Relaxed structures from a DFT study of Si at the (11-22)[1-100] symmetric tilt grain boundary in hcp Ru

They can include metastable forms and reference structures, such as a clean host or a free molecule. Learned potentials proposed many of the starting structures, and made any amorphous part.

A periodic cell (Ru175Si), relaxed in r2SCAN with the first 24 atoms held:
176
Lattice="9.3673 5.0477 0 0 10.0955 0 0 0 25.3809" pbc="T T T"
Ru 0.763 2.331 0
Ru 1.579 4.855 0
Ru 6.263 4.855 0
Ru 0.763 7.378 0
Ru 5.446 7.378 0
Ru 1.579 9.902 0
Ru 6.263 9.902 0
Ru 5.446 12.426 0
Ru 3.11 3.063 1.249
Ru 3.916 5.587 1.249
Ru 8.599 5.587 1.249
Ru 3.11 8.111 1.249
Ru 7.793 8.111 1.249
Ru 3.916 10.635 1.249
Ru 8.599 10.635 1.249
Ru 7.793 13.159 1.249
Ru 3.11 3.063 24.132
Ru 3.916 5.587 24.132
Ru 8.599 5.587 24.132
Ru 3.11 8.111 24.132
Ru 7.793 8.111 24.132
Ru 3.916 10.635 24.132
Ru 8.599 10.635 24.132
Ru 7.793 13.159 24.132
Ru 1.579 1.25 2.324
Ru 0.763 3.772 2.326
Ru 5.447 3.773 2.326
Ru 1.581 6.296 2.322
Ru 6.264 6.297 2.324
Ru 0.763 8.82 2.327
Ru 5.446 8.82 2.326
Ru 6.263 11.344 2.323
Ru 3.119 4.496 3.508
Ru 7.802 4.497 3.507
Ru 3.905 7.02 3.508
Ru 8.591 7.019 3.505
Ru 3.12 9.544 3.508
Ru 7.803 9.544 3.509
Ru 3.908 12.067 3.505
Ru 8.591 12.068 3.506
Ru 1.562 2.69 4.626
Ru 0.783 5.219 4.623
Ru 5.465 5.217 4.625
Ru 1.563 7.742 4.625
Ru 6.244 7.739 4.626
Ru 0.785 10.265 4.627
Ru 5.467 10.265 4.626
Ru 6.247 12.787 4.626
Ru 3.906 3.43 5.788
Ru 3.124 5.949 5.794
Ru 7.808 5.955 5.788
Ru 3.906 8.476 5.781
Ru 8.591 8.48 5.787
Ru 3.123 11.005 5.785
Ru 7.805 11.005 5.786
Ru 8.59 13.527 5.783
Ru 0.779 1.623 6.905
Ru 1.563 4.145 6.904
Ru 6.248 4.139 6.908
Ru 0.781 6.667 6.913
Ru 5.467 6.665 6.911
Ru 1.562 9.188 6.925
Ru 6.25 9.187 6.907
Ru 5.465 11.713 6.91
Ru 3.128 2.354 8.066
Ru 3.904 4.879 8.067
Ru 8.59 4.88 8.071
Ru 3.127 7.404 8.069
Ru 7.81 7.403 8.067
Ru 3.904 9.928 8.069
Ru 8.583 9.929 8.063
Ru 7.808 12.444 8.074
Ru 0.784 3.081 9.2
Ru 5.461 3.078 9.193
Ru 1.569 5.589 9.196
Ru 6.267 5.601 9.195
Ru 0.78 8.123 9.192
Ru 5.464 8.123 9.187
Ru 1.587 10.641 9.17
Ru 6.241 10.647 9.2
Ru 3.914 11.365 10.349
Ru 3.095 3.804 10.375
Ru 3.922 6.317 10.367
Ru 8.584 6.312 10.366
Ru 3.11 8.831 10.373
Ru 7.792 8.843 10.37
Ru 8.609 11.365 10.371
Ru 7.792 13.888 10.368
Si 1.585 1.962 11.388
Ru 0.755 4.516 11.429
Ru 5.455 4.509 11.448
Ru 1.575 7.032 11.445
Ru 6.263 7.036 11.446
Ru 5.448 9.551 11.445
Ru 6.258 12.078 11.444
Ru 0.794 9.56 11.461
Ru 3.929 2.719 12.711
Ru 3.103 5.245 12.684
Ru 7.782 5.228 12.693
Ru 8.636 7.741 12.682
Ru 3.921 7.753 12.704
Ru 3.111 10.279 12.674
Ru 7.786 10.279 12.697
Ru 8.597 12.808 12.696
Ru 1.578 1.987 13.88
Ru 0.762 4.517 13.94
Ru 5.462 4.507 13.939
Ru 1.575 7.033 13.945
Ru 6.267 7.037 13.937
Ru 0.766 9.544 13.942
Ru 5.447 9.554 13.938
Ru 6.262 12.083 13.942
Ru 3.102 3.792 15.008
Ru 3.924 6.317 15.015
Ru 8.603 6.323 15.009
Ru 3.108 8.838 15.021
Ru 7.786 8.854 15.017
Ru 3.916 11.369 15.005
Ru 8.604 11.369 15.016
Ru 7.788 13.892 15.022
Ru 0.78 3.076 16.176
Ru 5.457 3.074 16.194
Ru 1.567 5.599 16.196
Ru 6.25 5.598 16.195
Ru 0.779 8.126 16.196
Ru 5.459 8.123 16.195
Ru 6.247 10.646 16.197
Ru 1.57 10.655 16.177
Ru 3.121 2.357 17.308
Ru 3.902 4.878 17.313
Ru 8.587 4.88 17.314
Ru 3.123 7.404 17.31
Ru 7.808 7.4 17.312
Ru 3.904 9.929 17.315
Ru 8.59 9.916 17.305
Ru 7.806 12.451 17.314
Ru 0.781 1.618 18.466
Ru 1.562 4.141 18.473
Ru 6.247 4.142 18.474
Ru 0.779 6.666 18.473
Ru 5.463 6.665 18.472
Ru 1.563 9.194 18.471
Ru 6.247 9.188 18.474
Ru 5.464 11.712 18.473
Ru 3.906 3.429 19.594
Ru 3.121 5.954 19.596
Ru 7.806 5.954 19.595
Ru 3.905 8.477 19.594
Ru 8.589 8.476 19.595
Ru 3.122 11.002 19.595
Ru 7.806 11 19.594
Ru 8.589 13.525 19.595
Ru 1.562 2.691 20.756
Ru 0.781 5.216 20.755
Ru 5.465 5.215 20.756
Ru 1.562 7.739 20.758
Ru 6.245 7.739 20.758
Ru 0.781 10.263 20.754
Ru 5.464 10.264 20.757
Ru 6.246 12.787 20.758
Ru 3.12 4.496 21.874
Ru 7.803 4.497 21.874
Ru 3.908 7.02 21.875
Ru 8.592 7.019 21.874
Ru 3.12 9.545 21.874
Ru 7.803 9.545 21.875
Ru 3.908 12.068 21.875
Ru 8.592 12.067 21.874
Ru 1.58 1.25 23.056
Ru 0.762 3.772 23.055
Ru 5.446 3.773 23.055
Ru 1.58 6.298 23.056
Ru 6.264 6.298 23.056
Ru 0.762 8.821 23.055
Ru 5.446 8.82 23.055
Ru 6.264 11.346 23.057

A periodic cell (Ru175Si), relaxed in r2SCAN with the first 24 atoms held:
176
Lattice="9.3673 5.0477 0 0 10.0955 0 0 0 25.3809" pbc="T T T"
Ru 0.763 2.331 0
Ru 1.579 4.855 0
Ru 6.263 4.855 0
Ru 0.763 7.378 0
Ru 5.446 7.378 0
Ru 1.579 9.902 0
Ru 6.263 9.902 0
Ru 5.446 12.426 0
Ru 3.11 3.063 1.249
Ru 3.916 5.587 1.249
Ru 8.599 5.587 1.249
Ru 3.11 8.111 1.249
Ru 7.793 8.111 1.249
Ru 3.916 10.635 1.249
Ru 8.599 10.635 1.249
Ru 7.793 13.159 1.249
Ru 3.11 3.063 24.132
Ru 3.916 5.587 24.132
Ru 8.599 5.587 24.132
Ru 3.11 8.111 24.132
Ru 7.793 8.111 24.132
Ru 3.916 10.635 24.132
Ru 8.599 10.635 24.132
Ru 7.793 13.159 24.132
Ru 1.579 1.251 2.322
Ru 0.761 3.768 2.326
Ru 5.447 3.771 2.326
Ru 1.579 6.297 2.319
Ru 6.262 6.297 2.321
Ru 0.762 8.823 2.326
Ru 5.445 8.818 2.327
Ru 6.264 11.344 2.322
Ru 3.119 4.497 3.508
Ru 7.803 4.496 3.504
Ru 3.909 7.019 3.504
Ru 8.592 7.02 3.503
Ru 3.119 9.545 3.506
Ru 7.803 9.545 3.509
Ru 3.905 12.066 3.507
Ru 8.588 12.06 3.511
Ru 1.561 2.695 4.621
Ru 0.78 5.222 4.618
Ru 5.464 5.215 4.624
Ru 1.562 7.74 4.625
Ru 6.247 7.738 4.622
Ru 0.783 10.262 4.642
Ru 5.465 10.263 4.624
Ru 6.244 12.788 4.623
Ru 3.905 3.429 5.783
Ru 3.129 5.96 5.783
Ru 7.809 5.956 5.785
Ru 3.906 8.47 5.788
Ru 8.587 8.479 5.782
Ru 3.12 11.004 5.787
Ru 7.802 11.004 5.784
Ru 8.589 13.521 5.784
Ru 0.768 1.612 6.903
Ru 6.248 4.14 6.905
Ru 1.563 4.154 6.905
Ru 0.782 6.65 6.918
Ru 5.478 6.666 6.915
Ru 1.563 9.185 6.908
Ru 6.247 9.191 6.907
Ru 5.449 11.715 6.915
Ru 3.137 2.356 8.077
Ru 3.908 4.877 8.065
Ru 8.587 4.867 8.072
Ru 3.127 7.407 8.064
Ru 7.813 7.395 8.057
Ru 3.905 9.92 8.068
Ru 8.601 9.926 8.065
Ru 7.809 12.453 8.066
Si 0.754 3.053 9.129
Ru 5.465 3.071 9.187
Ru 1.565 5.598 9.174
Ru 6.253 5.596 9.185
Ru 0.776 8.117 9.188
Ru 5.462 8.118 9.186
Ru 1.567 10.635 9.199
Ru 6.249 10.641 9.183
Ru 3.114 3.786 10.353
Ru 3.92 6.318 10.363
Ru 8.615 6.312 10.367
Ru 3.106 8.836 10.373
Ru 7.777 8.853 10.38
Ru 3.932 11.363 10.371
Ru 8.606 11.376 10.367
Ru 7.791 13.886 10.374
Ru 1.571 1.998 11.421
Ru 0.752 4.465 11.418
Ru 5.429 4.5 11.434
Ru 1.572 7.02 11.444
Ru 6.255 7.021 11.441
Ru 5.473 9.541 11.436
Ru 0.767 9.564 11.439
Ru 6.262 12.072 11.442
Ru 3.929 2.711 12.698
Ru 3.107 5.234 12.695
Ru 7.789 5.234 12.689
Ru 3.923 7.766 12.687
Ru 8.602 7.753 12.699
Ru 3.101 10.288 12.688
Ru 7.792 10.282 12.692
Ru 8.609 12.808 12.696
Ru 1.577 1.982 13.928
Ru 0.77 4.512 13.92
Ru 5.458 4.506 13.935
Ru 1.575 7.03 13.936
Ru 6.258 7.03 13.936
Ru 0.775 9.553 13.94
Ru 5.45 9.555 13.938
Ru 6.264 12.078 13.939
Ru 3.107 3.796 15.011
Ru 3.922 6.318 15.015
Ru 8.607 6.321 15.014
Ru 3.105 8.842 15.013
Ru 7.791 8.843 15.015
Ru 3.922 11.369 15.013
Ru 8.609 11.369 15.018
Ru 7.792 13.891 15.011
Ru 0.782 3.074 16.179
Ru 5.462 3.075 16.193
Ru 1.567 5.598 16.194
Ru 6.251 5.597 16.194
Ru 0.779 8.121 16.194
Ru 5.462 8.121 16.192
Ru 1.566 10.645 16.198
Ru 6.251 10.644 16.195
Ru 3.124 2.353 17.31
Ru 3.904 4.877 17.311
Ru 8.589 4.876 17.313
Ru 3.125 7.403 17.312
Ru 7.809 7.401 17.311
Ru 3.906 9.926 17.312
Ru 8.589 9.925 17.312
Ru 7.807 12.45 17.314
Ru 0.779 1.617 18.473
Ru 1.563 4.14 18.471
Ru 6.247 4.14 18.474
Ru 0.781 6.663 18.473
Ru 5.465 6.665 18.472
Ru 1.563 9.188 18.473
Ru 6.248 9.187 18.473
Ru 5.464 11.713 18.473
Ru 3.906 3.428 19.595
Ru 3.123 5.952 19.595
Ru 7.807 5.953 19.596
Ru 3.906 8.475 19.596
Ru 8.59 8.476 19.595
Ru 3.123 11.001 19.595
Ru 7.806 11.001 19.594
Ru 8.59 13.523 19.595
Ru 1.563 2.692 20.757
Ru 0.782 5.215 20.756
Ru 5.465 5.215 20.756
Ru 1.562 7.738 20.758
Ru 6.246 7.738 20.758
Ru 0.782 10.263 20.755
Ru 5.465 10.262 20.756
Ru 6.246 12.787 20.758
Ru 3.119 4.496 21.874
Ru 7.803 4.496 21.873
Ru 3.908 7.02 21.875
Ru 8.592 7.019 21.875
Ru 3.119 9.544 21.874
Ru 7.803 9.544 21.874
Ru 3.908 12.067 21.875
Ru 8.592 12.067 21.875
Ru 1.58 1.25 23.056
Ru 0.762 3.772 23.055
Ru 5.446 3.772 23.056
Ru 1.579 6.298 23.057
Ru 6.263 6.298 23.056
Ru 0.762 8.821 23.055
Ru 5.446 8.82 23.055
Ru 6.263 11.345 23.056

A periodic cell (Ru175Si), relaxed in r2SCAN with the first 24 atoms held:
176
Lattice="9.3673 5.0477 0 0 10.0955 0 0 0 25.3809" pbc="T T T"
Ru 0.763 2.331 0
Ru 1.579 4.855 0
Ru 6.263 4.855 0
Ru 0.763 7.378 0
Ru 5.446 7.378 0
Ru 1.579 9.902 0
Ru 6.263 9.902 0
Ru 5.446 12.426 0
Ru 3.11 3.063 1.249
Ru 3.916 5.587 1.249
Ru 8.599 5.587 1.249
Ru 3.11 8.111 1.249
Ru 7.793 8.111 1.249
Ru 3.916 10.635 1.249
Ru 8.599 10.635 1.249
Ru 7.793 13.159 1.249
Ru 3.11 3.063 24.132
Ru 3.916 5.587 24.132
Ru 8.599 5.587 24.132
Ru 3.11 8.111 24.132
Ru 7.793 8.111 24.132
Ru 3.916 10.635 24.132
Ru 8.599 10.635 24.132
Ru 7.793 13.159 24.132
Ru 1.579 1.251 2.323
Ru 0.763 3.772 2.327
Ru 5.447 3.773 2.326
Ru 1.58 6.299 2.324
Ru 6.262 6.298 2.326
Ru 0.762 8.821 2.325
Ru 5.446 8.82 2.326
Ru 6.263 11.344 2.322
Ru 3.119 4.499 3.505
Ru 7.802 4.496 3.506
Ru 3.907 7.022 3.506
Ru 8.59 7.019 3.505
Ru 3.12 9.546 3.506
Ru 7.803 9.544 3.506
Ru 3.907 12.065 3.505
Ru 8.592 12.066 3.506
Ru 1.562 2.694 4.625
Ru 0.781 5.22 4.623
Ru 5.466 5.211 4.632
Ru 1.561 7.741 4.623
Ru 6.243 7.739 4.621
Ru 0.783 10.265 4.625
Ru 5.465 10.268 4.622
Ru 6.246 12.788 4.626
Ru 3.905 3.434 5.779
Ru 3.122 5.957 5.789
Ru 7.806 5.957 5.785
Ru 3.905 8.479 5.8
Ru 8.592 8.478 5.783
Ru 3.122 11.005 5.78
Ru 7.805 11.004 5.784
Ru 8.591 13.525 5.783
Ru 0.781 1.619 6.907
Ru 1.56 4.146 6.905
Ru 6.248 4.142 6.907
Ru 0.78 6.658 6.913
Ru 5.464 6.663 6.909
Ru 1.564 9.19 6.905
Ru 6.246 9.189 6.904
Ru 5.465 11.715 6.902
Ru 3.13 2.366 8.069
Ru 3.904 4.864 8.078
Ru 8.601 4.883 8.071
Ru 3.126 7.402 8.068
Ru 7.809 7.404 8.066
Ru 3.915 9.926 8.06
Ru 8.574 9.929 8.073
Ru 7.808 12.455 8.069
Ru 0.777 3.077 9.185
Ru 5.446 3.075 9.189
Ru 1.567 5.604 9.185
Ru 6.251 5.601 9.185
Ru 0.776 8.125 9.184
Ru 5.466 8.115 9.184
Ru 1.562 10.647 9.189
Ru 6.246 10.64 9.169
Ru 3.11 3.798 10.353
Ru 3.926 6.318 10.37
Ru 8.607 6.326 10.365
Ru 3.116 8.845 10.387
Ru 7.791 8.847 10.367
Si 3.915 11.376 10.378
Ru 8.605 11.368 10.367
Ru 7.791 13.89 10.368
Ru 1.58 1.968 11.431
Ru 0.771 4.509 11.442
Ru 5.456 4.518 11.444
Ru 1.578 7.04 11.444
Ru 6.26 7.039 11.448
Ru 0.766 9.551 11.44
Ru 5.438 9.55 11.414
Ru 6.268 12.089 11.459
Ru 3.925 2.71 12.7
Ru 3.11 5.237 12.688
Ru 7.791 5.237 12.695
Ru 3.928 7.774 12.681
Ru 8.629 7.752 12.681
Ru 3.115 10.274 12.701
Ru 7.787 10.28 12.692
Ru 8.59 12.8 12.678
Ru 1.584 1.978 13.936
Ru 0.772 4.508 13.939
Ru 5.457 4.509 13.942
Ru 1.569 7.025 13.935
Ru 6.263 7.032 13.938
Ru 0.759 9.55 13.942
Ru 5.449 9.551 13.936
Ru 6.256 12.078 13.952
Ru 3.114 3.79 15
Ru 3.925 6.322 15.019
Ru 8.605 6.321 15.017
Ru 3.104 8.848 15.003
Ru 7.793 8.842 15.009
Ru 3.925 11.367 15.018
Ru 8.61 11.367 15.02
Ru 7.789 13.893 15.014
Ru 0.779 3.071 16.191
Ru 5.462 3.074 16.201
Ru 1.57 5.593 16.194
Ru 6.252 5.598 16.197
Ru 0.778 8.12 16.195
Ru 5.462 8.12 16.194
Ru 1.566 10.643 16.195
Ru 6.25 10.64 16.196
Ru 3.123 2.352 17.312
Ru 3.903 4.88 17.312
Ru 8.589 4.877 17.314
Ru 3.123 7.402 17.311
Ru 7.807 7.403 17.312
Ru 3.904 9.925 17.314
Ru 8.589 9.926 17.313
Ru 7.807 12.447 17.312
Ru 0.781 1.616 18.473
Ru 1.564 4.139 18.473
Ru 6.249 4.139 18.475
Ru 0.781 6.663 18.474
Ru 5.463 6.665 18.474
Ru 1.563 9.187 18.473
Ru 6.247 9.187 18.475
Ru 5.464 11.713 18.475
Ru 3.906 3.428 19.597
Ru 3.123 5.952 19.596
Ru 7.807 5.953 19.596
Ru 3.905 8.476 19.596
Ru 8.591 8.475 19.597
Ru 3.123 11 19.595
Ru 7.806 11 19.595
Ru 8.59 13.524 19.596
Ru 1.563 2.69 20.757
Ru 0.782 5.214 20.757
Ru 5.465 5.215 20.757
Ru 1.563 7.738 20.759
Ru 6.246 7.738 20.758
Ru 0.781 10.263 20.757
Ru 5.465 10.262 20.757
Ru 6.246 12.786 20.758
Ru 3.12 4.496 21.874
Ru 7.803 4.496 21.874
Ru 3.908 7.019 21.876
Ru 8.592 7.02 21.876
Ru 3.12 9.543 21.874
Ru 7.803 9.544 21.875
Ru 3.908 12.067 21.876
Ru 8.592 12.067 21.875
Ru 1.58 1.25 23.058
Ru 0.763 3.772 23.055
Ru 5.447 3.772 23.056
Ru 1.581 6.298 23.056
Ru 6.263 6.298 23.057
Ru 0.763 8.82 23.056
Ru 5.446 8.82 23.055
Ru 6.264 11.345 23.057

A periodic cell (Ru175Si), relaxed in r2SCAN with the first 24 atoms held:
176
Lattice="9.3673 5.0477 0 0 10.0955 0 0 0 25.3809" pbc="T T T"
Ru 0.763 2.331 0
Ru 1.579 4.855 0
Ru 6.263 4.855 0
Ru 0.763 7.378 0
Ru 5.446 7.378 0
Ru 1.579 9.902 0
Ru 6.263 9.902 0
Ru 5.446 12.426 0
Ru 3.11 3.063 1.249
Ru 3.916 5.587 1.249
Ru 8.599 5.587 1.249
Ru 3.11 8.111 1.249
Ru 7.793 8.111 1.249
Ru 3.916 10.635 1.249
Ru 8.599 10.635 1.249
Ru 7.793 13.159 1.249
Ru 3.11 3.063 24.132
Ru 3.916 5.587 24.132
Ru 8.599 5.587 24.132
Ru 3.11 8.111 24.132
Ru 7.793 8.111 24.132
Ru 3.916 10.635 24.132
Ru 8.599 10.635 24.132
Ru 7.793 13.159 24.132
Ru 1.579 1.249 2.324
Ru 0.762 3.771 2.326
Ru 5.446 3.771 2.327
Ru 1.579 6.297 2.322
Ru 6.263 6.296 2.323
Ru 0.763 8.819 2.327
Ru 5.447 8.82 2.327
Ru 6.264 11.345 2.323
Ru 3.119 4.496 3.507
Ru 7.803 4.496 3.507
Ru 3.907 7.018 3.506
Ru 8.591 7.019 3.506
Ru 3.118 9.545 3.508
Ru 7.801 9.543 3.508
Ru 3.907 12.067 3.506
Ru 8.59 12.066 3.506
Ru 1.562 2.692 4.624
Ru 0.783 5.217 4.626
Ru 5.466 5.217 4.627
Ru 1.562 7.74 4.626
Ru 6.244 7.74 4.627
Ru 0.783 10.264 4.626
Ru 5.466 10.263 4.627
Ru 6.245 12.787 4.624
Ru 3.905 3.428 5.787
Ru 3.123 5.956 5.786
Ru 7.805 5.955 5.786
Ru 3.906 8.479 5.784
Ru 8.589 8.478 5.785
Ru 3.124 11.002 5.788
Ru 7.806 11.002 5.786
Ru 8.59 13.524 5.785
Ru 0.78 1.618 6.911
Ru 1.565 4.142 6.909
Ru 6.246 4.14 6.912
Ru 0.781 6.668 6.909
Ru 5.463 6.659 6.914
Ru 1.563 9.191 6.909
Ru 6.246 9.186 6.908
Ru 5.465 11.716 6.908
Ru 3.124 2.357 8.068
Ru 3.902 4.876 8.071
Ru 8.586 4.876 8.068
Ru 3.124 7.401 8.072
Ru 7.81 7.404 8.07
Ru 3.903 9.932 8.085
Ru 8.591 9.924 8.067
Ru 7.807 12.45 8.068
Ru 0.78 3.078 9.189
Ru 5.466 3.075 9.189
Ru 1.567 5.596 9.188
Ru 6.25 5.597 9.188
Ru 0.781 8.116 9.186
Ru 5.461 8.119 9.188
Ru 1.568 10.648 9.187
Ru 6.247 10.649 9.186
Ru 3.107 3.795 10.406
Ru 3.922 6.307 10.378
Ru 8.622 6.327 10.373
Ru 3.11 8.839 10.369
Ru 7.791 8.848 10.367
Ru 3.931 11.363 10.36
Ru 8.596 11.374 10.375
Ru 7.794 13.899 10.374
Ru 0.763 4.514 11.441
Ru 5.458 4.506 11.434
Ru 1.576 7.033 11.438
Ru 6.26 7.03 11.438
Ru 5.459 9.539 11.443
Ru 0.775 9.551 11.442
Ru 6.26 12.076 11.439
Ru 1.541 1.98 11.456
Si 3.981 2.648 12.692
Ru 3.109 5.242 12.691
Ru 7.801 5.241 12.691
Ru 3.912 7.763 12.693
Ru 8.596 7.77 12.693
Ru 3.132 10.303 12.692
Ru 7.79 10.29 12.692
Ru 8.616 12.811 12.692
Ru 1.544 1.982 13.925
Ru 0.763 4.515 13.941
Ru 5.458 4.506 13.947
Ru 1.579 7.034 13.943
Ru 6.263 7.033 13.945
Ru 5.459 9.54 13.939
Ru 0.775 9.551 13.939
Ru 6.262 12.076 13.943
Ru 3.107 3.796 14.977
Ru 3.923 6.306 15.003
Ru 8.623 6.327 15.01
Ru 3.11 8.839 15.014
Ru 7.791 8.847 15.016
Ru 3.932 11.361 15.023
Ru 8.597 11.374 15.007
Ru 7.794 13.898 15.01
Ru 0.78 3.077 16.194
Ru 5.465 3.076 16.193
Ru 1.568 5.597 16.194
Ru 6.25 5.597 16.193
Ru 0.781 8.116 16.196
Ru 5.46 8.119 16.195
Ru 1.568 10.648 16.195
Ru 6.247 10.648 16.196
Ru 3.123 2.357 17.312
Ru 3.904 4.877 17.311
Ru 8.588 4.878 17.313
Ru 3.124 7.401 17.309
Ru 7.81 7.404 17.311
Ru 3.904 9.933 17.297
Ru 8.592 9.925 17.314
Ru 7.807 12.451 17.313
Ru 0.78 1.619 18.472
Ru 1.566 4.144 18.473
Ru 6.246 4.142 18.47
Ru 0.781 6.669 18.473
Ru 5.463 6.66 18.468
Ru 1.563 9.192 18.473
Ru 6.247 9.188 18.474
Ru 5.464 11.717 18.475
Ru 3.905 3.429 19.593
Ru 3.124 5.956 19.596
Ru 7.805 5.953 19.595
Ru 3.907 8.479 19.597
Ru 8.59 8.477 19.595
Ru 3.124 11.003 19.593
Ru 7.806 11.001 19.596
Ru 8.591 13.524 19.595
Ru 1.563 2.691 20.758
Ru 0.782 5.216 20.756
Ru 5.466 5.216 20.756
Ru 1.563 7.741 20.756
Ru 6.246 7.74 20.756
Ru 0.781 10.263 20.756
Ru 5.466 10.262 20.755
Ru 6.247 12.787 20.758
Ru 3.119 4.497 21.874
Ru 7.803 4.497 21.874
Ru 3.908 7.019 21.875
Ru 8.592 7.02 21.875
Ru 3.121 9.545 21.873
Ru 7.802 9.545 21.874
Ru 3.908 12.067 21.874
Ru 8.592 12.068 21.875
Ru 1.58 1.25 23.056
Ru 0.762 3.773 23.055
Ru 5.446 3.772 23.055
Ru 1.581 6.298 23.057
Ru 6.263 6.298 23.057
Ru 0.763 8.821 23.055
Ru 5.446 8.821 23.054
Ru 6.263 11.347 23.056

A periodic cell (Ru176Si), relaxed in r2SCAN with the first 24 atoms held:
177
Lattice="9.3673 5.0477 0 0 10.0955 0 0 0 25.3809" pbc="T T T"
Ru 0.763 2.331 0
Ru 1.579 4.855 0
Ru 6.263 4.855 0
Ru 0.763 7.378 0
Ru 5.446 7.378 0
Ru 1.579 9.902 0
Ru 6.263 9.902 0
Ru 5.446 12.426 0
Ru 3.11 3.063 1.249
Ru 3.916 5.587 1.249
Ru 8.599 5.587 1.249
Ru 3.11 8.111 1.249
Ru 7.793 8.111 1.249
Ru 3.916 10.635 1.249
Ru 8.599 10.635 1.249
Ru 7.793 13.159 1.249
Ru 3.11 3.063 24.132
Ru 3.916 5.587 24.132
Ru 8.599 5.587 24.132
Ru 3.11 8.111 24.132
Ru 7.793 8.111 24.132
Ru 3.916 10.635 24.132
Ru 8.599 10.635 24.132
Ru 7.793 13.159 24.132
Ru 1.579 1.249 2.316
Ru 0.762 3.771 2.318
Ru 5.446 3.771 2.318
Ru 1.58 6.296 2.315
Ru 6.263 6.297 2.316
Ru 0.762 8.82 2.317
Ru 5.447 8.819 2.318
Ru 6.262 11.344 2.316
Ru 3.119 4.497 3.495
Ru 7.802 4.496 3.497
Ru 3.908 7.019 3.494
Ru 8.591 7.019 3.497
Ru 3.118 9.543 3.497
Ru 7.802 9.543 3.497
Ru 3.907 12.065 3.496
Ru 8.591 12.067 3.494
Ru 1.56 2.692 4.611
Ru 0.782 5.218 4.609
Ru 5.466 5.218 4.611
Ru 1.561 7.74 4.606
Ru 6.246 7.739 4.611
Ru 0.782 10.263 4.612
Ru 5.466 10.264 4.613
Ru 6.244 12.788 4.612
Ru 3.907 3.43 5.766
Ru 3.121 5.956 5.764
Ru 7.805 5.951 5.773
Ru 3.906 8.479 5.766
Ru 8.589 8.477 5.767
Ru 3.122 11.004 5.77
Ru 7.805 11.005 5.765
Ru 8.591 13.527 5.766
Ru 0.78 1.619 6.886
Ru 1.563 4.139 6.885
Ru 6.247 4.139 6.885
Ru 0.78 6.663 6.882
Ru 5.466 6.664 6.892
Ru 1.566 9.186 6.883
Ru 6.248 9.191 6.886
Ru 5.462 11.714 6.889
Ru 3.126 2.357 8.041
Ru 3.903 4.881 8.033
Ru 3.121 7.404 8.041
Ru 3.905 9.924 8.045
Ru 8.586 9.934 8.035
Ru 7.809 12.452 8.042
Ru 8.584 4.881 8.059
Ru 7.808 7.412 8.051
Ru 0.78 8.105 9.142
Ru 0.775 3.079 9.154
Ru 5.464 3.084 9.161
Ru 1.557 5.59 9.162
Ru 6.252 5.602 9.172
Ru 5.455 8.129 9.155
Ru 1.563 10.644 9.15
Ru 6.253 10.649 9.161
Ru 3.133 3.856 10.317
Ru 3.9 6.33 10.341
Ru 8.582 6.345 10.338
Ru 3.104 8.835 10.346
Ru 7.769 8.857 10.321
Ru 3.947 11.374 10.347
Ru 8.6 11.356 10.347
Ru 7.784 13.882 10.342
Ru 1.725 2.031 11.308
Ru 0.764 4.506 11.444
Ru 5.411 4.51 11.412
Ru 1.582 6.99 11.431
Ru 6.199 7.029 11.393
Ru 0.816 9.437 11.364
Ru 5.437 9.564 11.433
Ru 6.25 12.083 11.431
Si 0.213 1.124 12.691
Ru 3.929 2.697 12.692
Ru 7.611 5.082 12.691
Ru 3.122 5.22 12.691
Ru 3.915 7.759 12.691
Ru 8.207 7.907 12.692
Ru 3.109 10.27 12.692
Ru 7.769 10.361 12.691
Ru 8.607 12.789 12.693
Ru 0.766 4.506 13.935
Ru 5.436 9.563 13.948
Ru 5.411 4.508 13.969
Ru 1.584 6.991 13.951
Ru 6.2 7.029 13.99
Ru 0.816 9.438 14.018
Ru 6.252 12.083 13.951
Ru 1.725 2.031 14.073
Ru 3.901 6.328 15.042
Ru 8.583 6.345 15.044
Ru 3.104 8.834 15.038
Ru 3.948 11.373 15.035
Ru 8.601 11.354 15.034
Ru 7.784 13.88 15.041
Ru 3.133 3.855 15.068
Ru 7.769 8.856 15.062
Ru 0.774 3.079 16.229
Ru 5.463 3.083 16.221
Ru 1.556 5.589 16.219
Ru 6.252 5.602 16.209
Ru 0.779 8.104 16.24
Ru 5.454 8.128 16.228
Ru 1.563 10.643 16.232
Ru 6.253 10.649 16.22
Ru 3.125 2.358 17.339
Ru 3.905 4.882 17.348
Ru 8.585 4.882 17.323
Ru 3.121 7.404 17.34
Ru 7.807 7.412 17.331
Ru 3.906 9.926 17.336
Ru 8.588 9.934 17.346
Ru 7.808 12.452 17.339
Ru 0.78 1.619 18.497
Ru 1.564 4.141 18.497
Ru 6.247 4.141 18.497
Ru 0.781 6.663 18.501
Ru 5.466 6.665 18.49
Ru 1.565 9.187 18.499
Ru 6.248 9.193 18.496
Ru 5.462 11.715 18.494
Ru 3.907 3.429 19.614
Ru 3.121 5.955 19.617
Ru 7.806 5.951 19.608
Ru 3.907 8.478 19.615
Ru 8.59 8.477 19.613
Ru 3.122 11.002 19.612
Ru 7.806 11.004 19.616
Ru 8.592 13.527 19.614
Ru 1.561 2.692 20.772
Ru 0.781 5.217 20.774
Ru 5.465 5.216 20.771
Ru 1.563 7.739 20.776
Ru 6.247 7.739 20.771
Ru 0.782 10.261 20.77
Ru 5.465 10.263 20.77
Ru 6.246 12.788 20.771
Ru 3.12 4.498 21.885
Ru 7.802 4.497 21.883
Ru 3.91 7.02 21.886
Ru 8.592 7.02 21.884
Ru 3.119 9.544 21.885
Ru 7.803 9.544 21.884
Ru 3.908 12.067 21.885
Ru 8.592 12.069 21.887
Ru 1.579 1.251 23.064
Ru 0.762 3.772 23.063
Ru 5.446 3.773 23.062
Ru 1.58 6.298 23.065
Ru 6.264 6.298 23.064
Ru 0.762 8.821 23.064
Ru 5.446 8.821 23.063
Ru 6.264 11.345 23.064
